Relaxed structures from a DFT study of interstitial Ni at the threading mixed (a+c) dislocation in GaN (P63mc)

They can include metastable forms and reference structures, such as a clean host or a free molecule. Learned potentials proposed many of the starting structures, and made any amorphous part.

The defect in the dipole's cell (Ga336N336Ni), relaxed in r2SCAN:
673
Lattice="19.2073 -19.3712 2.4399 18.9034 19.3712 -3.2153 0 0 10.3674" pbc="T T T"
N 21.718 9.213 -1.76
N 16.985 11.984 -1.812
N 23.351 11.992 -1.771
N 20.19 11.981 -1.719
N 15.59 14.814 -1.619
N 18.78 14.766 -1.579
N 21.953 14.76 -1.595
Ga 28.042 7.448 -1.506
Ga 13.692 10.152 -1.546
Ga 15.301 7.287 -1.374
Ga 26.455 10.161 -1.364
N 20.657 17.536 -1.374
N 17.486 17.569 -1.343
Ga 24.915 7.423 -1.199
Ga 16.908 10.11 -1.243
Ga 23.307 10.156 -1.164
Ga 15.378 12.924 -1.227
Ga 24.95 12.914 -1.166
Ga 26.62 4.714 -1.134
Ga 18.552 7.347 -1.13
Ga 21.761 7.386 -1.079
Ga 20.126 10.129 -1.123
Ga 18.6 12.894 -1.071
Ga 21.793 12.905 -1.055
Ga 20.334 4.612 -0.918
Ga 23.51 4.646 -0.947
Ga 17.215 15.694 -0.875
Ga 20.399 15.672 -0.878
Ga 28.599 2.081 -0.807
Ga 22.297 1.866 -0.655
Ga 25.457 1.911 -0.721
Ga 35.382 1.014 -0.556
Ga 32.219 1.275 -0.573
Ga 19.136 1.825 -0.637
Ga 19.112 18.454 -0.645
Ga 30.349 -0.528 -0.511
Ga 27.37 -0.82 -0.406
N 32.569 4.784 -0.362
N 7.085 4.636 -0.276
Ga 12.853 0.539 -0.127
Ga 34.176 3.796 -0.088
N 10.36 4.572 -0.11
N 8.858 7.381 -0.076
Ga 9.891 0.842 0.039
Ga 29.622 -3.615 0.103
Ga 3.588 0.922 0.084
Ga 6.746 0.913 0.057
N 10.515 10.172 0.065
N 31.532 -4.428 0.191
N 12.122 7.315 0.217
Ga 16.785 -3.798 0.306
Ga 5.451 3.695 0.276
Ga 8.661 3.663 0.337
N 29.553 4.798 0.268
N 13.73 4.404 0.41
Ga 7.208 6.462 0.449
N 27.98 7.471 0.434
N 13.727 10.167 0.431
Ga 11.933 3.573 0.561
Ga 10.429 6.409 0.636
N 15.333 7.282 0.6
N 26.408 10.184 0.581
Ga 31.333 -6.323 0.712
N 12.203 -4.774 0.726
Ga 31.189 4.087 0.726
N 24.893 7.418 0.747
N 16.923 10.123 0.723
N 15.381 12.961 0.741
Ga 15.395 -6.587 0.829
N 26.595 4.689 0.808
N 18.568 7.332 0.833
N 20.121 10.136 0.834
N 23.283 10.167 0.786
N 24.901 12.947 0.782
N 10.645 -7.439 0.888
N 17.126 4.506 0.925
Ga 29.605 6.606 0.886
N 21.761 7.376 0.875
Ga 12.081 9.196 0.859
N 18.582 12.917 0.889
N 21.759 12.929 0.899
N 20.359 4.583 1.042
N 23.52 4.624 1.004
Ga 13.677 6.288 1.021
Ga 13.843 -9.27 1.074
N 28.65 2.003 1.144
Ga 28.02 9.274 1.065
Ga 13.696 12.041 1.084
N 17.142 15.725 1.077
N 20.342 15.707 1.076
N 7.557 -7.389 1.246
Ga 13.844 -4.061 1.182
N 33.528 -1.647 1.157
N 25.488 1.876 1.236
Ga 15.28 9.172 1.205
Ga 12.277 -6.584 1.336
N 9.233 -4.668 1.276
Ga 33.173 -3.561 1.317
N 16.006 1.642 1.344
N 19.161 1.783 1.321
N 22.324 1.835 1.302
Ga 26.503 6.531 1.313
Ga 24.883 9.248 1.349
N 19.057 18.494 1.308
N 30.32 -0.549 1.416
N 35.378 1.031 1.401
N 32.247 1.327 1.367
Ga 28.195 3.833 1.4
Ga 16.954 6.4 1.409
Ga 18.515 9.199 1.426
Ga 16.941 11.98 1.409
Ga 10.694 -9.241 1.503
N 6.177 -4.61 1.516
N 27.357 -0.854 1.538
Ga 23.372 6.48 1.518
Ga 21.722 9.225 1.47
Ga 20.168 11.976 1.507
Ga 23.349 11.991 1.463
Ga 15.431 14.809 1.516
N 11.206 -1.987 1.567
N 21.066 -0.962 1.632
N 24.224 -0.923 1.581
Ga 15.593 3.516 1.576
Ga 20.191 6.451 1.552
Ga 18.725 14.743 1.636
Ga 21.922 14.746 1.633
N 8.07 -1.851 1.698
N 14.761 -1.364 1.698
N 17.894 -1.054 1.707
Ga 18.804 3.654 1.736
Ga 25.133 3.734 1.665
Ga 9.169 -6.505 1.788
N 4.915 -1.832 1.79
N 12.833 0.569 1.802
Ga 21.993 3.699 1.755
N 34.145 3.866 1.845
Ga 10.836 -3.823 1.854
N 23.003 -3.71 1.893
N 26.193 -3.676 1.873
Ga 35.177 -0.85 1.859
Ga 27.147 1.033 1.943
Ga 17.446 17.537 1.879
Ga 20.621 17.515 1.85
N 19.856 -3.748 1.994
Ga 32.124 -0.593 1.954
N 3.608 0.942 2.038
N 6.768 0.939 2.011
N 9.904 0.882 1.99
Ga 23.959 0.952 2.009
Ga 30.36 1.459 2.022
N 23.077 -14.725 2.136
N 24.802 -6.467 2.117
Ga 7.78 -3.709 2.15
N 29.483 -3.596 2.078
Ga 17.662 0.833 2.091
Ga 20.796 0.913 2.054
N 19.913 -14.713 2.214
N 24.826 -11.976 2.243
N 23.262 -9.23 2.238
N 21.611 -6.489 2.159
N 28.041 -6.444 2.229
N 16.761 -3.88 2.242
Ga 29.027 -1.679 2.234
Ga 14.654 0.579 2.244
Ga 33.858 2.014 2.17
N 5.473 3.716 2.234
N 21.631 -11.98 2.27
N 20.088 -9.248 2.349
N 26.477 -9.215 2.284
Ga 4.654 -3.691 2.286
Ga 22.696 -1.839 2.338
Ga 25.857 -1.794 2.297
N 8.691 3.697 2.3
N 16.792 -14.65 2.41
N 18.476 -11.966 2.44
N 18.466 -6.538 2.358
Ga 19.541 -1.882 2.415
Ga 12.881 -1.4 2.405
Ga 9.714 -1.003 2.394
N 7.223 6.474 2.408
Ga 16.386 -2.034 2.522
Ga 3.369 -0.922 2.529
Ga 6.536 -0.93 2.472
N 11.966 3.597 2.519
N 31.066 3.763 2.538
Ga 19.636 -18.441 2.577
N 16.933 -9.256 2.618
Ga 24.627 -4.591 2.595
Ga 27.837 -4.543 2.613
N 10.463 6.425 2.603
Ga 21.486 -15.68 2.748
N 31.335 -6.358 2.681
Ga 21.468 -4.624 2.654
Ga 11.568 1.701 2.718
Ga 5.224 1.849 2.733
Ga 8.394 1.817 2.736
N 15.335 -11.935 2.761
Ga 23.224 -7.375 2.809
Ga 26.423 -7.344 2.844
N 15.335 -6.559 2.767
Ga 18.376 -4.684 2.841
Ga 2.06 1.848 2.77
N 29.544 6.541 2.823
N 12.112 9.19 2.834
Ga 18.353 -15.66 2.872
Ga 23.223 -12.909 2.855
Ga 21.692 -10.154 2.928
Ga 24.866 -10.133 2.89
Ga 20.08 -7.411 2.934
Ga 7.101 4.606 2.947
Ga 32.674 4.685 2.886
Ga 20.066 -12.914 2.952
Ga 28.074 -10.131 3.009
N 13.784 -9.239 3.014
N 13.723 -3.775 3
N 13.737 6.298 3
N 27.971 9.243 3.005
Ga 18.549 -10.161 3.118
Ga 29.66 -7.313 3.079
Ga 10.363 4.529 3.103
Ga 8.838 7.358 3.144
N 13.7 12.077 3.06
Ga 16.941 -12.88 3.193
N 12.202 -11.894 3.206
Ga 16.963 -7.44 3.229
N 15.307 9.178 3.178
N 12.213 -6.526 3.275
Ga 15.312 -4.72 3.322
Ga 31.259 -4.474 3.264
N 33.06 -3.58 3.321
N 28.097 3.742 3.339
N 26.448 6.488 3.256
N 24.855 9.231 3.296
Ga 10.449 10.139 3.289
N 10.636 -9.207 3.444
N 16.978 6.384 3.375
Ga 12.08 7.295 3.428
N 18.526 9.201 3.388
N 21.714 9.215 3.423
N 16.955 12.008 3.376
N 23.347 11.993 3.413
Ga 15.411 -10.142 3.451
N 15.537 3.523 3.517
Ga 29.696 4.747 3.511
N 20.179 6.43 3.509
N 23.337 6.45 3.469
N 20.181 11.984 3.465
N 15.539 14.888 3.517
Ga 13.83 -12.799 3.605
N 25.064 3.687 3.611
Ga 13.759 4.42 3.644
Ga 13.674 10.166 3.642
N 18.78 14.767 3.594
N 21.952 14.76 3.586
Ga 13.838 -7.445 3.671
N 9.107 -6.463 3.731
N 18.762 3.624 3.694
N 21.941 3.659 3.709
Ga 28.041 7.449 3.677
N 10.737 -3.738 3.789
N 35.106 -0.831 3.806
Ga 15.295 7.295 3.81
Ga 26.454 10.162 3.82
N 20.658 17.539 3.806
N 17.492 17.585 3.838
Ga 12.265 -10.107 3.874
N 32.085 -0.604 3.891
N 27.065 0.995 3.902
Ga 16.895 10.125 3.939
Ga 15.349 12.984 3.944
Ga 12.351 -4.727 3.973
N 17.611 0.792 4.04
N 20.737 0.864 4.008
N 23.888 0.904 3.965
N 30.286 1.332 3.958
Ga 26.618 4.716 4.049
Ga 24.914 7.424 3.985
Ga 23.305 10.157 4.019
Ga 24.948 12.914 4.017
Ga 10.71 -7.417 4.133
N 7.709 -3.658 4.095
N 33.843 2.082 4.117
Ga 17.079 4.559 4.137
Ga 18.547 7.353 4.053
Ga 21.758 7.388 4.104
Ga 20.121 10.132 4.06
Ga 18.592 12.899 4.114
Ga 21.789 12.905 4.128
N 4.594 -3.65 4.236
N 28.895 -1.701 4.179
N 14.614 0.551 4.177
Ga 23.505 4.651 4.236
N 22.625 -1.89 4.292
N 25.775 -1.843 4.254
Ga 33.453 -1.782 4.34
N 12.823 -1.324 4.34
Ga 20.33 4.616 4.265
Ga 17.238 15.707 4.283
Ga 20.404 15.675 4.301
N 19.48 -1.938 4.37
N 6.474 -0.882 4.427
N 9.652 -0.949 4.353
Ga 28.589 2.085 4.372
N 19.647 -18.42 4.533
Ga 7.582 -7.388 4.488
Ga 9.261 -4.692 4.52
N 16.378 -2.114 4.472
N 3.312 -0.88 4.482
Ga 19.13 1.828 4.546
Ga 22.286 1.871 4.528
Ga 25.438 1.925 4.458
Ga 19.122 18.461 4.54
N 21.388 -4.672 4.604
N 24.526 -4.638 4.55
N 27.632 -4.617 4.553
Ga 35.343 0.972 4.614
Ga 32.204 1.242 4.605
Ga 15.981 1.719 4.566
N 21.499 -15.662 4.702
Ga 30.295 -0.533 4.681
N 11.503 1.787 4.676
N 2.008 1.888 4.723
N 5.178 1.891 4.687
N 8.352 1.867 4.692
N 18.349 -15.64 4.82
N 23.227 -12.897 4.809
N 24.861 -10.137 4.847
N 23.186 -7.401 4.763
N 26.398 -7.374 4.807
N 18.286 -4.746 4.785
Ga 6.165 -4.623 4.752
Ga 11.152 -2.072 4.801
Ga 24.174 -0.881 4.809
Ga 27.282 -0.771 4.766
N 32.575 4.786 4.82
N 20.053 -12.903 4.901
N 21.669 -10.158 4.878
N 20.025 -7.437 4.88
Ga 8.036 -1.883 4.925
Ga 14.729 -1.282 4.936
Ga 17.867 -0.992 4.93
Ga 21.03 -0.921 4.859
N 7.084 4.638 4.909
N 28.079 -10.15 4.974
N 29.626 -7.389 5.049
Ga 29.05 -3.472 5.027
Ga 4.883 -1.853 5.018
N 16.908 -12.863 5.134
N 18.509 -10.166 5.062
N 30.7 -4.604 5.068
Ga 22.939 -3.677 5.125
Ga 26.057 -3.637 5.116
Ga 12.85 0.54 5.057
Ga 34.171 3.78 5.093
N 10.36 4.576 5.074
N 8.859 7.39 5.112
N 16.889 -7.474 5.171
Ga 19.827 -3.709 5.229
Ga 9.888 0.842 5.223
Ga 6.742 0.913 5.241
Ga 18.113 -17.5 5.295
Ga 24.764 -6.442 5.342
N 15.188 -4.814 5.26
Ga 3.58 0.921 5.267
N 10.514 10.203 5.261
Ga 19.96 -14.754 5.45
Ga 23.11 -14.754 5.366
N 15.353 -10.162 5.392
Ga 21.601 -6.465 5.392
Ga 27.968 -6.395 5.448
N 29.553 4.805 5.449
N 12.122 7.327 5.402
N 13.762 -12.843 5.544
Ga 21.658 -11.994 5.505
Ga 24.832 -11.986 5.471
Ga 23.262 -9.223 5.469
Ga 26.454 -9.21 5.508
Ga 16.776 -3.798 5.49
Ga 5.45 3.695 5.46
Ga 8.66 3.665 5.521
Ga 20.111 -9.242 5.587
N 13.761 -7.482 5.61
Ga 18.482 -6.511 5.6
N 13.726 4.408 5.593
Ga 7.209 6.467 5.635
N 27.98 7.472 5.617
N 13.731 10.194 5.613
Ga 16.861 -14.706 5.651
Ga 18.525 -11.988 5.68
Ga 11.932 3.577 5.745
N 12.202 -10.138 5.813
Ga 31.168 -6.442 5.832
Ga 10.431 6.416 5.82
N 15.331 7.289 5.783
N 26.409 10.183 5.764
Ga 16.979 -9.268 5.86
N 12.2 -4.773 5.91
Ga 31.191 4.097 5.9
N 24.892 7.419 5.93
N 16.927 10.123 5.904
N 15.418 12.997 5.914
Ga 15.4 -11.973 6.003
Ga 15.392 -6.587 6.013
N 26.592 4.693 5.99
N 18.568 7.332 6.016
Ga 12.084 9.215 6.041
N 20.123 10.133 6.017
N 23.284 10.166 5.969
N 24.905 12.946 5.965
N 10.643 -7.439 6.072
N 17.124 4.508 6.108
Ga 29.606 6.61 6.07
N 21.76 7.376 6.058
N 18.599 12.919 6.074
N 21.767 12.928 6.082
N 20.357 4.583 6.225
N 23.516 4.627 6.186
Ga 13.676 6.293 6.205
Ga 28.021 9.274 6.249
N 17.262 15.745 6.245
Ga 13.842 -9.27 6.258
N 33.544 -1.623 6.316
N 28.65 2.015 6.324
Ga 13.707 12.085 6.268
N 20.385 15.711 6.256
Ga 12.272 -11.933 6.449
N 7.556 -7.389 6.43
Ga 13.841 -4.061 6.368
N 25.474 1.892 6.416
Ga 15.28 9.18 6.389
Ga 12.275 -6.584 6.52
N 9.232 -4.668 6.459
N 32.252 1.343 6.542
N 16.005 1.642 6.528
N 19.158 1.784 6.505
N 22.319 1.838 6.485
Ga 26.503 6.534 6.496
Ga 24.884 9.248 6.533
N 19.092 18.506 6.493
N 30.315 -0.532 6.602
N 35.382 1.058 6.57
Ga 28.195 3.844 6.58
Ga 16.953 6.402 6.593
Ga 18.518 9.197 6.61
Ga 16.958 11.973 6.586
Ga 23.354 11.989 6.646
Ga 10.693 -9.241 6.687
N 6.176 -4.609 6.699
N 27.305 -0.793 6.712
Ga 20.19 6.451 6.736
Ga 23.371 6.482 6.703
Ga 21.724 9.223 6.654
Ga 20.178 11.971 6.691
Ga 30.944 -3.912 6.834
N 11.206 -1.986 6.75
N 21.059 -0.961 6.816
N 24.207 -0.916 6.763
Ga 15.595 3.516 6.762
Ga 18.793 14.743 6.828
Ga 21.947 14.744 6.819
Ga 15.663 14.788 6.81
Ga 33.411 -3.433 6.924
N 8.069 -1.85 6.881
N 14.759 -1.364 6.881
N 17.89 -1.054 6.891
Ga 18.804 3.655 6.92
Ga 21.991 3.701 6.94
Ga 25.129 3.744 6.851
Ga 9.168 -6.505 6.971
Ga 10.835 -3.823 7.038
N 29.131 -3.383 6.962
N 4.915 -1.831 6.972
Ga 35.201 -0.808 7.029
N 12.832 0.57 6.986
N 34.145 3.873 7.027
Ga 20.644 17.517 7.037
N 22.985 -3.708 7.081
N 26.149 -3.662 7.08
Ga 32.129 -0.564 7.131
Ga 27.131 1.074 7.136
Ga 17.491 17.553 7.065
N 18.055 -17.459 7.246
N 19.848 -3.748 7.179
N 3.609 0.945 7.221
N 6.768 0.94 7.194
N 9.903 0.883 7.174
Ga 20.794 0.913 7.24
Ga 23.954 0.957 7.194
Ga 30.377 1.512 7.214
N 23.074 -14.726 7.32
N 21.607 -6.49 7.344
N 24.794 -6.461 7.3
Ga 7.779 -3.708 7.332
Ga 17.661 0.833 7.275
N 19.905 -14.722 7.398
N 24.827 -11.972 7.429
N 23.261 -9.23 7.423
N 28.037 -6.38 7.418
N 16.758 -3.882 7.426
Ga 28.955 -1.555 7.449
Ga 14.653 0.579 7.428
Ga 33.864 2.022 7.357
N 5.475 3.72 7.418
N 21.629 -11.983 7.455
N 20.087 -9.25 7.534
N 26.48 -9.201 7.47
N 18.463 -6.54 7.543
Ga 4.655 -3.691 7.467
Ga 22.689 -1.837 7.526
Ga 25.841 -1.777 7.487
N 8.691 3.699 7.483
N 16.785 -14.66 7.593
N 18.474 -11.971 7.624
Ga 19.538 -1.882 7.601
Ga 12.88 -1.399 7.589
Ga 9.714 -1.002 7.577
N 7.232 6.486 7.594
Ga 16.384 -2.035 7.707
Ga 3.372 -0.92 7.711
Ga 6.537 -0.929 7.655
N 11.966 3.598 7.703
N 31.063 3.758 7.712
Ga 19.62 -18.449 7.76
N 16.934 -9.258 7.802
N 31.312 -6.281 7.844
Ga 21.461 -4.625 7.841
Ga 24.612 -4.586 7.79
N 10.467 6.43 7.786
Ga 21.482 -15.683 7.932
N 15.336 -11.936 7.945
Ga 27.834 -4.485 7.86
Ga 11.568 1.702 7.901
Ga 8.394 1.819 7.919
Ga 5.225 1.852 7.916
Ga 23.223 -12.908 8.039
Ga 23.223 -7.375 7.993
Ga 26.43 -7.324 8.02
N 15.335 -6.56 7.951
Ga 18.372 -4.685 8.026
Ga 2.063 1.852 7.953
N 29.545 6.539 8.008
N 12.128 9.192 8.014
Ga 18.342 -15.675 8.053
Ga 20.063 -12.919 8.136
Ga 21.692 -10.155 8.112
Ga 24.869 -10.126 8.074
Ga 20.078 -7.413 8.117
Ga 7.104 4.613 8.13
Ga 32.672 4.683 8.07
Ga 28.079 -10.115 8.2
N 13.786 -9.24 8.197
N 13.723 -3.777 8.185
N 13.739 6.296 8.184
N 27.972 9.242 8.189
N 13.768 12.038 8.247
Ga 18.548 -10.164 8.301
Ga 29.684 -7.256 8.287
Ga 10.364 4.533 8.286
Ga 8.85 7.376 8.327
Ga 16.939 -12.886 8.376
N 12.205 -11.895 8.389
Ga 16.962 -7.441 8.413
N 26.449 6.486 8.44
N 15.323 9.163 8.361
N 12.214 -6.527 8.459
Ga 15.311 -4.722 8.507
N 28.098 3.741 8.521
N 24.856 9.23 8.479
Ga 10.494 10.186 8.465
Ga 15.412 -10.143 8.635
N 10.637 -9.207 8.628
N 16.983 6.378 8.559
Ga 12.083 7.297 8.61
N 18.536 9.191 8.571
Ni 32.023 -4.544 8.695
N 15.54 3.521 8.703
Ga 29.696 4.745 8.697
N 20.183 6.425 8.693
N 23.34 6.447 8.653
Ga 13.834 -12.799 8.789
N 33.481 -3.365 8.833
N 25.07 3.681 8.798
Ga 13.761 4.418 8.827
Ga 13.838 -7.446 8.854
N 9.109 -6.463 8.914
N 18.767 3.621 8.879
N 21.946 3.656 8.894
N 10.739 -3.738 8.973
N 35.199 -0.75 8.979
Ga 12.266 -10.107 9.057
N 32.141 -0.552 9.06
N 27.091 0.978 9.097
N 30.305 1.354 9.148
Ga 12.352 -4.728 9.156
N 17.617 0.79 9.225
N 20.747 0.862 9.193
N 23.903 0.898 9.15
Ga 10.711 -7.418 9.316
N 7.715 -3.658 9.278
N 33.863 2.103 9.307
Ga 17.083 4.555 9.322
N 4.609 -3.65 9.418
N 25.832 -1.842 9.442
N 29.008 -1.756 9.399
N 14.617 0.55 9.36
N 22.655 -1.889 9.48
N 12.827 -1.325 9.524
N 9.656 -0.949 9.537
N 19.494 -1.938 9.555
Ga 33.576 -1.611 9.595
N 6.481 -0.882 9.61
N 19.649 -18.414 9.715
Ga 7.584 -7.388 9.671
Ga 9.265 -4.693 9.704
N 24.63 -4.62 9.747
N 16.384 -2.114 9.657
N 3.327 -0.877 9.665
N 21.427 -4.665 9.792
N 27.962 -4.54 9.837
Ga 15.985 1.716 9.75
N 21.501 -15.658 9.885
N 23.21 -7.388 9.948
Ga 6.175 -4.625 9.936
N 11.506 1.786 9.859
N 2.02 1.894 9.906
N 5.183 1.891 9.87
N 8.355 1.866 9.875
N 18.352 -15.631 10.001
N 23.232 -12.891 9.993
N 24.876 -10.124 10.031
N 26.445 -7.343 9.985
N 18.301 -4.743 9.97
Ga 11.155 -2.073 9.985
Ga 21.049 -0.925 10.043
Ga 24.213 -0.889 9.995
N 20.056 -12.899 10.084
N 21.678 -10.152 10.062
N 20.036 -7.432 10.064
Ga 8.041 -1.883 10.108
Ga 14.733 -1.283 10.12
Ga 17.876 -0.994 10.114
N 18.513 -10.162 10.246
N 28.108 -10.117 10.163
Ga 4.893 -1.853 10.202
N 16.909 -12.86 10.317
N 29.743 -7.294 10.258
Ga 22.997 -3.677 10.307
Ga 26.216 -3.629 10.29
N 16.894 -7.473 10.355
N 15.195 -4.813 10.444
Ga 19.849 -3.709 10.412
Ga 18.119 -17.489 10.477
Ga 23.113 -14.75 10.55
Ga 24.797 -6.433 10.527
Ga 19.962 -14.749 10.632
N 15.355 -10.162 10.576
Ga 21.616 -6.462 10.576
Ga 28.038 -6.394 10.636
N 13.761 -12.846 10.729
Ga 21.662 -11.989 10.688
Ga 24.838 -11.978 10.654
Ga 23.272 -9.215 10.652
Ga 26.472 -9.193 10.691
Ga 16.862 -14.702 10.835
Ga 20.116 -9.238 10.77
N 13.763 -7.481 10.794
Ga 18.489 -6.51 10.783
Ga 18.527 -11.985 10.863
N 12.203 -10.138 10.996
Ga 16.982 -9.267 11.043
Ga 15.4 -11.973 11.187
Ga 12.272 -11.933 11.633
N 18.082 -17.433 12.43
